Relaxed structures from a DFT study of O3 adsorbed on bare Cu(111)

They can include metastable forms and reference structures, such as a clean host or a free molecule. Learned potentials proposed many of the starting structures, and made any amorphous part.

A slab (Cu64O3), relaxed in r2SCAN+rVV10 with the first 32 atoms held:
67
Lattice="10.07 0 0 -5.035 8.7209 0 0 0 23" pbc="T T F"
Cu 0 1.454 5
Cu 2.518 1.454 5
Cu 5.035 1.454 5
Cu 7.553 1.454 5
Cu -1.259 3.634 5
Cu 1.259 3.634 5
Cu 3.776 3.634 5
Cu 6.294 3.634 5
Cu -2.518 5.814 5
Cu 0 5.814 5
Cu 2.518 5.814 5
Cu 5.035 5.814 5
Cu -3.776 7.994 5
Cu -1.259 7.994 5
Cu 1.259 7.994 5
Cu 3.776 7.994 5
Cu 1.259 0.727 7.056
Cu 3.776 0.727 7.056
Cu 6.294 0.727 7.056
Cu 8.811 0.727 7.056
Cu 0 2.907 7.056
Cu 2.518 2.907 7.056
Cu 5.035 2.907 7.056
Cu 7.553 2.907 7.056
Cu -1.259 5.087 7.056
Cu 1.259 5.087 7.056
Cu 3.776 5.087 7.056
Cu 6.294 5.087 7.056
Cu -2.518 7.267 7.056
Cu 0 7.267 7.056
Cu 2.518 7.267 7.056
Cu 5.035 7.267 7.056
Cu 2.482 0.017 9.093
Cu 5.003 0.013 9.093
Cu 7.529 0.02 9.098
Cu 10.043 0.044 9.133
Cu -1.256 2.197 9.126
Cu 1.243 2.196 9.121
Cu 3.752 2.202 9.107
Cu 6.274 2.198 9.09
Cu -0.031 4.376 9.081
Cu 2.486 4.371 9.12
Cu 4.969 4.366 9.134
Cu 7.507 4.375 9.086
Cu -1.302 6.55 9.079
Cu 1.231 6.555 9.091
Cu 3.748 6.564 9.09
Cu 6.249 6.554 9.085
Cu 2.553 1.344 11.106
Cu 5.072 1.441 11.101
Cu 7.546 1.473 11.125
Cu 6.241 3.647 11.123
Cu -1.356 3.688 11.102
Cu 1.173 3.765 11.102
Cu -2.576 5.831 11.119
Cu 4.985 5.827 11.13
Cu -0.053 5.868 11.101
Cu 2.493 5.871 11.114
Cu -3.814 7.969 11.118
Cu -1.271 7.967 11.105
Cu 1.247 8.011 11.127
Cu 3.754 8.023 11.133
Cu 0.014 1.457 11.255
Cu 3.719 3.657 11.252
O 2.988 2.379 12.682
O 0.679 2.76 12.683
O 1.834 2.559 13.507

A slab (Cu64O3), relaxed in r2SCAN+rVV10 with the first 32 atoms held:
67
Lattice="10.07 0 0 -5.035 8.7209 0 0 0 23" pbc="T T F"
Cu 0 1.454 5
Cu 2.518 1.454 5
Cu 5.035 1.454 5
Cu 7.553 1.454 5
Cu -1.259 3.634 5
Cu 1.259 3.634 5
Cu 3.776 3.634 5
Cu 6.294 3.634 5
Cu -2.518 5.814 5
Cu 0 5.814 5
Cu 2.518 5.814 5
Cu 5.035 5.814 5
Cu -3.776 7.994 5
Cu -1.259 7.994 5
Cu 1.259 7.994 5
Cu 3.776 7.994 5
Cu 1.259 0.727 7.056
Cu 3.776 0.727 7.056
Cu 6.294 0.727 7.056
Cu 8.811 0.727 7.056
Cu 0 2.907 7.056
Cu 2.518 2.907 7.056
Cu 5.035 2.907 7.056
Cu 7.553 2.907 7.056
Cu -1.259 5.087 7.056
Cu 1.259 5.087 7.056
Cu 3.776 5.087 7.056
Cu 6.294 5.087 7.056
Cu -2.518 7.267 7.056
Cu 0 7.267 7.056
Cu 2.518 7.267 7.056
Cu 5.035 7.267 7.056
Cu 0.003 0.003 9.111
Cu 4.997 0.007 9.099
Cu 7.535 0.013 9.071
Cu 1.238 2.207 9.103
Cu 3.759 2.187 9.086
Cu 6.275 2.188 9.078
Cu 8.788 2.203 9.096
Cu -2.528 4.379 9.132
Cu -0.025 4.381 9.124
Cu 2.482 4.363 9.108
Cu 5.015 4.372 9.076
Cu -1.282 6.544 9.137
Cu 1.216 6.552 9.109
Cu 3.748 6.552 9.079
Cu 6.282 6.551 9.107
Cu -2.539 8.718 9.112
Cu -0.036 1.434 11.101
Cu 2.505 1.492 11.09
Cu 5.023 1.494 11.112
Cu 7.514 1.459 11.101
Cu 3.751 3.639 11.109
Cu 6.231 3.611 11.104
Cu 4.945 5.793 11.092
Cu 2.504 5.856 11.108
Cu 1.265 8.039 11.096
Cu 3.731 8.013 11.11
Cu -1.341 3.595 11.223
Cu 1.277 3.626 11.217
Cu -2.642 5.757 11.179
Cu -3.837 8.023 11.203
Cu -1.212 8.085 11.155
Cu -0.01 5.904 11.262
O -0.041 4.355 12.319
O -3.061 6.956 12.655
O -1.682 7.375 12.826

A slab (Cu64O3), relaxed in r2SCAN+rVV10 with the first 32 atoms held:
67
Lattice="10.07 0 0 -5.035 8.7209 0 0 0 23" pbc="T T F"
Cu 0 1.454 5
Cu 2.518 1.454 5
Cu 5.035 1.454 5
Cu 7.553 1.454 5
Cu -1.259 3.634 5
Cu 1.259 3.634 5
Cu 3.776 3.634 5
Cu 6.294 3.634 5
Cu -2.518 5.814 5
Cu 0 5.814 5
Cu 2.518 5.814 5
Cu 5.035 5.814 5
Cu -3.776 7.994 5
Cu -1.259 7.994 5
Cu 1.259 7.994 5
Cu 3.776 7.994 5
Cu 1.259 0.727 7.056
Cu 3.776 0.727 7.056
Cu 6.294 0.727 7.056
Cu 8.811 0.727 7.056
Cu 0 2.907 7.056
Cu 2.518 2.907 7.056
Cu 5.035 2.907 7.056
Cu 7.553 2.907 7.056
Cu -1.259 5.087 7.056
Cu 1.259 5.087 7.056
Cu 3.776 5.087 7.056
Cu 6.294 5.087 7.056
Cu -2.518 7.267 7.056
Cu 0 7.267 7.056
Cu 2.518 7.267 7.056
Cu 5.035 7.267 7.056
Cu 5.014 0.002 9.104
Cu 7.512 0.005 9.113
Cu 10.051 0.013 9.067
Cu 1.226 2.204 9.093
Cu 3.748 2.213 9.12
Cu 6.271 2.187 9.089
Cu 8.792 2.186 9.073
Cu -0.018 4.379 9.126
Cu 2.487 4.372 9.119
Cu 4.998 4.368 9.106
Cu 7.533 4.373 9.085
Cu -1.257 6.547 9.12
Cu 1.25 6.54 9.142
Cu 3.745 6.551 9.093
Cu 6.278 6.551 9.08
Cu -2.515 8.717 9.1
Cu -0.058 1.439 11.104
Cu 2.462 1.442 11.087
Cu 5.011 1.503 11.1
Cu 7.525 1.482 11.112
Cu -1.334 3.615 11.098
Cu 6.267 3.645 11.118
Cu -2.572 5.802 11.101
Cu 5.052 5.863 11.097
Cu -3.821 8.015 11.1
Cu 3.774 8.042 11.1
Cu 1.16 3.551 11.158
Cu 3.756 3.622 11.21
Cu -0.051 5.738 11.238
Cu 2.565 5.897 11.17
Cu -1.356 8.045 11.212
Cu 1.287 8.064 11.204
O -0.027 7.296 12.275
O 3.004 4.718 12.657
O 1.604 4.354 12.799

A slab (Cu64O3), relaxed in rev-vdW-DF2 with the first 32 atoms held:
67
Lattice="10.204 0 0 -5.102 8.8369 0 0 0 23.3059" pbc="T T F"
Cu 0 1.473 5.066
Cu 2.551 1.473 5.066
Cu 5.102 1.473 5.066
Cu 7.653 1.473 5.066
Cu -1.276 3.682 5.066
Cu 1.276 3.682 5.066
Cu 3.826 3.682 5.066
Cu 6.378 3.682 5.066
Cu -2.551 5.891 5.066
Cu 0 5.891 5.066
Cu 2.551 5.891 5.066
Cu 5.102 5.891 5.066
Cu -3.826 8.1 5.066
Cu -1.276 8.1 5.066
Cu 1.276 8.1 5.066
Cu 3.826 8.1 5.066
Cu 1.276 0.737 7.15
Cu 3.826 0.737 7.15
Cu 6.378 0.737 7.15
Cu 8.928 0.737 7.15
Cu 0 2.946 7.15
Cu 2.551 2.946 7.15
Cu 5.102 2.946 7.15
Cu 7.653 2.946 7.15
Cu -1.276 5.155 7.15
Cu 1.276 5.155 7.15
Cu 3.826 5.155 7.15
Cu 6.378 5.155 7.15
Cu -2.551 7.364 7.15
Cu 0 7.364 7.15
Cu 2.552 7.364 7.15
Cu 5.102 7.364 7.15
Cu 2.52 0.015 9.212
Cu 5.075 0.01 9.21
Cu 7.634 0.018 9.217
Cu -1.268 2.224 9.246
Cu 1.264 2.223 9.243
Cu 3.807 2.229 9.228
Cu 6.363 2.225 9.207
Cu -0.027 4.432 9.199
Cu 2.523 4.425 9.241
Cu 7.608 4.433 9.202
Cu -1.316 6.635 9.197
Cu 1.252 6.64 9.21
Cu 3.803 6.65 9.209
Cu 6.336 6.638 9.203
Cu -0.023 0.043 9.253
Cu 5.038 4.421 9.254
Cu 2.597 1.355 11.249
Cu 5.153 1.453 11.242
Cu -1.374 3.736 11.243
Cu 1.19 3.813 11.247
Cu -0.048 5.943 11.249
Cu 7.656 1.49 11.275
Cu 6.327 3.691 11.272
Cu -2.605 5.907 11.268
Cu 2.533 5.943 11.262
Cu 5.056 5.899 11.279
Cu -3.859 8.073 11.267
Cu -1.279 8.069 11.253
Cu 1.272 8.112 11.276
Cu 3.812 8.126 11.283
Cu 0.021 1.476 11.407
Cu 3.773 3.7 11.405
O 3.034 2.39 12.853
O 0.709 2.805 12.854
O 1.872 2.585 13.678

A slab (Cu64O3), relaxed in vdW-DF2 with the first 32 atoms held:
67
Lattice="10.6168 0 0 -5.3084 9.1944 0 0 0 24.2489" pbc="T T F"
Cu 0 1.533 5.271
Cu 2.655 1.533 5.271
Cu 5.308 1.533 5.271
Cu 7.963 1.533 5.271
Cu -1.327 3.831 5.271
Cu 1.327 3.831 5.271
Cu 3.981 3.831 5.271
Cu 6.636 3.831 5.271
Cu -2.655 6.13 5.271
Cu 0 6.13 5.271
Cu 2.655 6.13 5.271
Cu 5.308 6.13 5.271
Cu -3.981 8.428 5.271
Cu -1.327 8.428 5.271
Cu 1.327 8.428 5.271
Cu 3.981 8.428 5.271
Cu 1.327 0.766 7.439
Cu 3.981 0.766 7.439
Cu 6.636 0.766 7.439
Cu 9.289 0.766 7.439
Cu 0 3.065 7.439
Cu 2.655 3.065 7.439
Cu 5.308 3.065 7.439
Cu 7.963 3.065 7.439
Cu -1.327 5.363 7.439
Cu 1.327 5.363 7.439
Cu 3.981 5.363 7.439
Cu 6.636 5.363 7.439
Cu -2.655 7.662 7.439
Cu 0 7.662 7.439
Cu 2.655 7.662 7.439
Cu 5.308 7.662 7.439
Cu -0.008 0.048 9.637
Cu 2.634 0.008 9.579
Cu 5.295 0.002 9.576
Cu 7.959 0.014 9.586
Cu -1.298 2.309 9.626
Cu 1.334 2.308 9.637
Cu 3.973 2.314 9.612
Cu 6.637 2.312 9.572
Cu -0.015 4.602 9.567
Cu 2.637 4.594 9.625
Cu 5.243 4.588 9.634
Cu 7.922 4.606 9.562
Cu -1.361 6.894 9.557
Cu 1.317 6.905 9.578
Cu 3.973 6.917 9.574
Cu 6.602 6.895 9.565
Cu 2.75 1.32 11.705
Cu 5.419 1.49 11.688
Cu 8 1.545 11.737
Cu 6.595 3.83 11.734
Cu -1.444 3.895 11.691
Cu 1.237 4.047 11.707
Cu -2.699 6.136 11.729
Cu 5.28 6.128 11.74
Cu -0.044 6.198 11.702
Cu 2.664 6.201 11.716
Cu -4 8.366 11.722
Cu -1.296 8.363 11.708
Cu 1.354 8.434 11.742
Cu 3.988 8.45 11.747
Cu 0.042 1.483 11.908
Cu 3.959 3.884 11.915
O 3.178 2.48 13.269
O 0.762 2.904 13.271
O 1.974 2.685 14.132

A slab (Cu64O3), relaxed in rev-vdW-DF2 with the first 32 atoms held:
67
Lattice="10.204 0 0 -5.102 8.8369 0 0 0 23.3059" pbc="T T F"
Cu 0 1.473 5.066
Cu 2.551 1.473 5.066
Cu 5.102 1.473 5.066
Cu 7.653 1.473 5.066
Cu -1.276 3.682 5.066
Cu 1.276 3.682 5.066
Cu 3.826 3.682 5.066
Cu 6.378 3.682 5.066
Cu -2.551 5.891 5.066
Cu 0 5.891 5.066
Cu 2.551 5.891 5.066
Cu 5.102 5.891 5.066
Cu -3.826 8.1 5.066
Cu -1.276 8.1 5.066
Cu 1.276 8.1 5.066
Cu 3.826 8.1 5.066
Cu 1.276 0.737 7.15
Cu 3.826 0.737 7.15
Cu 6.378 0.737 7.15
Cu 8.928 0.737 7.15
Cu 0 2.946 7.15
Cu 2.551 2.946 7.15
Cu 5.102 2.946 7.15
Cu 7.653 2.946 7.15
Cu -1.276 5.155 7.15
Cu 1.276 5.155 7.15
Cu 3.826 5.155 7.15
Cu 6.378 5.155 7.15
Cu -2.551 7.364 7.15
Cu 0 7.364 7.15
Cu 2.552 7.364 7.15
Cu 5.102 7.364 7.15
Cu 5.084 0 9.226
Cu 7.613 0 9.234
Cu 10.187 0.013 9.186
Cu 1.246 2.233 9.211
Cu 3.799 2.243 9.239
Cu 6.357 2.215 9.205
Cu 8.91 2.212 9.191
Cu -0.016 4.435 9.246
Cu 2.521 4.428 9.242
Cu 5.066 4.426 9.224
Cu 7.635 4.429 9.201
Cu -1.272 6.634 9.235
Cu 3.798 6.637 9.21
Cu 6.367 6.639 9.193
Cu -2.544 8.833 9.222
Cu 1.269 6.623 9.263
Cu 2.497 1.464 11.236
Cu 5.08 1.525 11.243
Cu -1.353 3.66 11.246
Cu -2.604 5.877 11.243
Cu 5.131 5.942 11.235
Cu -3.866 8.122 11.249
Cu 3.827 8.144 11.249
Cu -0.059 1.454 11.252
Cu 7.626 1.497 11.259
Cu 1.166 3.601 11.308
Cu 6.354 3.692 11.265
Cu 2.611 5.968 11.315
Cu 3.818 3.679 11.357
Cu -0.055 5.809 11.37
Cu -1.369 8.152 11.364
Cu 1.31 8.166 11.36
O -0.024 7.372 12.42
O 2.995 4.754 12.823
O 1.655 4.245 13.022

A slab (Cu64O3), relaxed in vdW-DF2 with the first 32 atoms held:
67
Lattice="10.6168 0 0 -5.3084 9.1944 0 0 0 24.2489" pbc="T T F"
Cu 0 1.533 5.271
Cu 2.655 1.533 5.271
Cu 5.308 1.533 5.271
Cu 7.963 1.533 5.271
Cu -1.327 3.831 5.271
Cu 1.327 3.831 5.271
Cu 3.981 3.831 5.271
Cu 6.636 3.831 5.271
Cu -2.655 6.13 5.271
Cu 0 6.13 5.271
Cu 2.655 6.13 5.271
Cu 5.308 6.13 5.271
Cu -3.981 8.428 5.271
Cu -1.327 8.428 5.271
Cu 1.327 8.428 5.271
Cu 3.981 8.428 5.271
Cu 1.327 0.766 7.439
Cu 3.981 0.766 7.439
Cu 6.636 0.766 7.439
Cu 9.289 0.766 7.439
Cu 0 3.065 7.439
Cu 2.655 3.065 7.439
Cu 5.308 3.065 7.439
Cu 7.963 3.065 7.439
Cu -1.327 5.363 7.439
Cu 1.327 5.363 7.439
Cu 3.981 5.363 7.439
Cu 6.636 5.363 7.439
Cu -2.655 7.662 7.439
Cu 0 7.662 7.439
Cu 2.655 7.662 7.439
Cu 5.308 7.662 7.439
Cu 10.61 0.008 9.541
Cu -1.329 2.328 9.589
Cu 1.315 2.328 9.579
Cu 3.971 2.324 9.6
Cu 6.626 2.294 9.554
Cu -2.623 4.597 9.605
Cu -0.005 4.619 9.596
Cu 2.62 4.599 9.631
Cu 5.288 4.609 9.579
Cu -1.314 6.888 9.588
Cu 1.314 6.884 9.641
Cu 3.964 6.883 9.594
Cu 6.613 6.873 9.616
Cu -2.628 9.166 9.582
Cu -0.016 9.17 9.594
Cu 2.61 9.172 9.602
Cu -0.014 1.471 11.689
Cu 2.618 1.519 11.67
Cu 5.305 1.58 11.676
Cu 7.952 1.551 11.69
Cu 6.646 3.806 11.664
Cu -2.666 6.142 11.703
Cu -4.005 8.452 11.691
Cu 3.983 8.495 11.676
Cu 3.956 3.712 11.844
Cu 1.319 3.754 11.778
Cu 2.581 6.229 11.774
Cu -1.451 8.481 11.816
Cu 1.391 8.51 11.828
Cu -1.455 3.804 11.89
Cu 5.409 6.203 11.87
O 3.964 5.366 12.813
O -0.012 4.33 13.047
Cu -0.044 6.169 12.97
O -0.038 8.008 13.029
